Relaxed structures: Ta(110) on N-ended Ta2N(0001) (ε-Fe2N structure)

The metal film is strained to fit the substrate, and the learned potential PET-MAD placed it. DFT then relaxed the substrate's upper half and the film's two nearest planes, with the rest of the film rigid.

The substrate's slab alone (24 N and 48 Ta atoms), relaxed in r2SCAN+rVV10:
72
Lattice="5.2789 0 0 0 18.2868 0 0 0 28.1046" pbc="T T F"
Ta 1.843 -0.001 5.504
Ta 4.36 1.595 5.501
Ta 1.722 2.978 5.5
Ta 4.483 4.571 5.504
Ta 1.721 6.167 5.501
Ta 4.362 7.549 5.5
Ta 1.843 9.143 5.504
Ta 4.36 10.738 5.501
Ta 1.722 12.121 5.5
Ta 4.482 13.714 5.504
Ta 1.721 15.31 5.501
Ta 4.362 16.693 5.5
N 0.001 0 6.625
N 2.64 4.572 6.625
N 0.001 9.144 6.625
N 2.64 13.715 6.625
Ta 3.531 0 7.868
Ta 0.874 1.514 7.87
Ta 3.513 3.058 7.87
Ta 0.892 4.572 7.868
Ta 3.513 6.085 7.87
Ta 0.874 7.63 7.87
Ta 3.531 9.143 7.868
Ta 0.874 10.657 7.87
Ta 3.513 12.202 7.87
Ta 0.892 13.715 7.868
Ta 3.513 15.229 7.87
Ta 0.874 16.773 7.87
N 2.639 1.524 9.115
N 0 3.048 9.115
N 0 6.096 9.115
N 2.639 7.62 9.115
N 2.639 10.667 9.115
N 0 12.191 9.115
N 0 15.239 9.115
N 2.639 16.763 9.115
Ta 1.771 0 10.378
Ta 4.394 1.532 10.377
Ta 1.755 3.04 10.377
Ta 4.41 4.572 10.378
Ta 1.755 6.103 10.377
Ta 4.394 7.612 10.377
Ta 1.771 9.143 10.378
Ta 4.394 10.675 10.377
Ta 1.755 12.183 10.377
Ta 4.41 13.715 10.378
Ta 1.755 15.247 10.377
Ta 4.394 16.755 10.377
N 0 0 11.552
N 2.64 4.571 11.552
N 0 9.143 11.552
N 2.64 13.715 11.552
Ta 3.473 0 12.804
Ta 0.903 1.563 12.803
Ta 3.542 3.008 12.803
Ta 0.834 4.572 12.804
Ta 3.542 6.135 12.803
Ta 0.903 7.58 12.803
Ta 3.473 9.143 12.803
Ta 0.903 10.706 12.803
Ta 3.542 12.151 12.803
Ta 0.834 13.715 12.803
Ta 3.542 15.278 12.803
Ta 0.903 16.723 12.803
N 2.639 1.524 13.728
N 0 3.048 13.728
N 0 6.096 13.728
N 2.64 7.62 13.728
N 2.639 10.667 13.728
N 0 12.191 13.728
N 0 15.239 13.728
N 2.64 16.763 13.728

The strained film alone (52 Ta atoms), relaxed in r2SCAN+rVV10:
52
Lattice="5.2789 0 0 0 18.2868 0 0 0 28.1046" pbc="T T F"
Ta 2.888 0.754 15.889
Ta 0.046 2.161 15.889
Ta 2.482 3.567 15.889
Ta 4.919 4.974 15.889
Ta 2.076 6.381 15.889
Ta 4.513 7.787 15.889
Ta 1.67 9.194 15.889
Ta 4.107 10.601 15.889
Ta 1.264 12.007 15.889
Ta 3.7 13.414 15.889
Ta 0.858 14.821 15.889
Ta 3.294 16.227 15.889
Ta 0.452 17.634 15.889
Ta 4.308 0.05 18.187
Ta 1.465 1.457 18.187
Ta 3.901 2.864 18.187
Ta 1.059 4.27 18.187
Ta 3.495 5.677 18.187
Ta 0.653 7.084 18.187
Ta 3.089 8.49 18.187
Ta 0.247 9.897 18.187
Ta 2.683 11.304 18.187
Ta 5.12 12.71 18.187
Ta 2.277 14.117 18.187
Ta 4.714 15.524 18.187
Ta 1.871 16.93 18.187
Ta 2.886 0.753 20.534
Ta 0.043 2.16 20.534
Ta 2.48 3.567 20.534
Ta 4.916 4.973 20.534
Ta 2.073 6.38 20.534
Ta 4.51 7.787 20.534
Ta 1.667 9.194 20.534
Ta 4.104 10.6 20.534
Ta 1.261 12.007 20.534
Ta 3.698 13.414 20.534
Ta 0.855 14.82 20.534
Ta 3.292 16.227 20.534
Ta 0.449 17.634 20.534
Ta 4.307 0.05 22.864
Ta 1.464 1.457 22.864
Ta 3.901 2.863 22.864
Ta 1.058 4.27 22.864
Ta 3.495 5.677 22.864
Ta 0.652 7.083 22.864
Ta 3.089 8.49 22.864
Ta 0.246 9.897 22.864
Ta 2.683 11.303 22.864
Ta 5.119 12.71 22.864
Ta 2.276 14.117 22.864
Ta 4.713 15.524 22.864
Ta 1.87 16.93 22.864
